Relaxed surfaces of NbHf5Sc2N8 (P4/mmm)

Miller indices refer to the conventional cell with roughly a = 6.4 Å, c = 4.5 Å. A slab's termination, or an adsorbate's site, needn't be the most stable one. Unless it was free, the lattice is the bulk crystal's, which may come from another functional.

A (001) slab (10 Hf, 16 N, 2 Nb and 4 Sc atoms), relaxed in RPBE with the first 16 atoms held:
32
Lattice="6.4313 0 0 0 6.4313 0 0 0 21.8151" pbc="T T F"
N 0 0 9.772
N 3.216 0 9.772
Hf 1.579 1.579 9.772
Hf 4.853 1.579 9.772
N 0 3.216 9.772
N 3.216 3.216 9.772
Hf 1.579 4.853 9.772
Hf 4.853 4.853 9.772
Nb 0 0 12.043
Sc 3.216 0 12.043
N 1.628 1.628 12.043
N 4.804 1.628 12.043
Sc 0 3.216 12.043
Hf 3.216 3.216 12.043
N 1.628 4.804 12.043
N 4.804 4.804 12.043
Sc 3.216 0 7.531
N 1.613 1.613 7.48
N 4.818 1.613 7.48
Sc 0 3.216 7.531
N 1.613 4.818 7.48
N 4.818 4.818 7.48
Hf 3.216 3.216 7.606
Nb 0 0 7.652
Hf 1.592 1.592 14.188
Hf 4.839 1.592 14.188
Hf 1.592 4.839 14.188
Hf 4.839 4.839 14.188
N 0 0 14.441
N 3.216 0 14.381
N 0 3.216 14.381
N 3.216 3.216 14.371

A (001) slab (10 Hf, 16 N, 2 Nb and 4 Sc atoms), relaxed in RPBE with the first 16 atoms held:
32
Lattice="6.4313 0 0 0 6.4313 0 0 0 21.8151" pbc="T T F"
N 1.613 1.613 6.23
N 4.818 1.613 6.23
N 1.613 4.818 6.23
N 4.818 4.818 6.23
Sc 3.216 0 6.281
Sc 0 3.216 6.281
Nb 0 0 6.402
Hf 3.216 3.216 6.356
N 0 0 8.522
N 3.216 0 8.522
Hf 1.579 1.579 8.522
Hf 4.853 1.579 8.522
N 0 3.216 8.522
N 3.216 3.216 8.522
Hf 1.579 4.853 8.522
Hf 4.853 4.853 8.522
Sc 3.216 0 10.793
N 1.623 1.623 10.826
N 4.809 1.623 10.826
Sc 0 3.216 10.793
Hf 3.216 3.216 10.775
N 1.623 4.809 10.826
N 4.809 4.809 10.826
Nb 0 0 11.02
Hf 1.572 1.572 12.976
Hf 4.859 1.572 12.976
Hf 1.572 4.859 12.976
Hf 4.859 4.859 12.976
N 3.216 0 13.145
N 0 3.216 13.145
N 3.216 3.216 13.094
N 0 0 13.38

A (001) slab (10 Hf, 16 N, 2 Nb and 4 Sc atoms), relaxed in RPBE with the first 16 atoms held:
32
Lattice="6.4313 0 0 0 6.4313 0 0 0 21.8151" pbc="T T F"
N 0 0 6.125
N 3.216 0 6.184
N 0 3.216 6.184
N 3.216 3.216 6.194
Hf 1.592 1.592 6.377
Hf 4.839 1.592 6.377
Hf 1.592 4.839 6.377
Hf 4.839 4.839 6.377
Nb 0 0 8.522
Sc 3.216 0 8.522
N 1.628 1.628 8.522
N 4.804 1.628 8.522
Sc 0 3.216 8.522
Hf 3.216 3.216 8.522
N 1.628 4.804 8.522
N 4.804 4.804 8.522
N 0 0 10.764
N 3.216 0 10.845
Hf 1.584 1.584 10.798
Hf 4.847 1.584 10.798
N 0 3.216 10.845
N 3.216 3.216 10.831
Hf 1.584 4.847 10.798
Hf 4.847 4.847 10.798
Nb 0 0 12.902
Hf 3.216 3.216 12.983
Sc 3.216 0 13.052
N 1.613 1.613 13.089
N 4.818 1.613 13.089
Sc 0 3.216 13.052
N 1.613 4.818 13.089
N 4.818 4.818 13.089

A (001) slab with CO added as an adsorbate (1 C, 10 Hf, 16 N, 2 Nb, 1 O and 4 Sc atoms), relaxed in RPBE with the first 16 atoms held:
34
Lattice="6.4313 0 0 0 6.4313 0 0 0 21.8151" pbc="T T F"
N 0 0 6.125
N 3.216 0 6.184
N 0 3.216 6.184
N 3.216 3.216 6.194
Hf 1.592 1.592 6.377
Hf 4.839 1.592 6.377
Hf 1.592 4.839 6.377
Hf 4.839 4.839 6.377
Nb 0 0 8.522
Sc 3.216 0 8.522
N 1.628 1.628 8.522
N 4.804 1.628 8.522
Sc 0 3.216 8.522
Hf 3.216 3.216 8.522
N 1.628 4.804 8.522
N 4.804 4.804 8.522
N 0 0 10.756
Hf 1.562 1.562 10.821
Hf 4.87 1.562 10.821
N 3.216 3.216 10.826
Hf 1.562 4.869 10.821
Hf 4.87 4.869 10.821
N 3.216 0 10.865
N 0 3.216 10.865
N 1.651 1.651 13.047
N 4.782 1.651 13.047
Hf 3.216 3.216 12.97
N 1.652 4.782 13.046
N 4.781 4.782 13.047
Nb 0.001 0.001 13.101
Sc 3.216 0 13.101
Sc 0.001 3.216 13.101
C 0.004 0.004 15.166
O 0.006 0.006 16.343
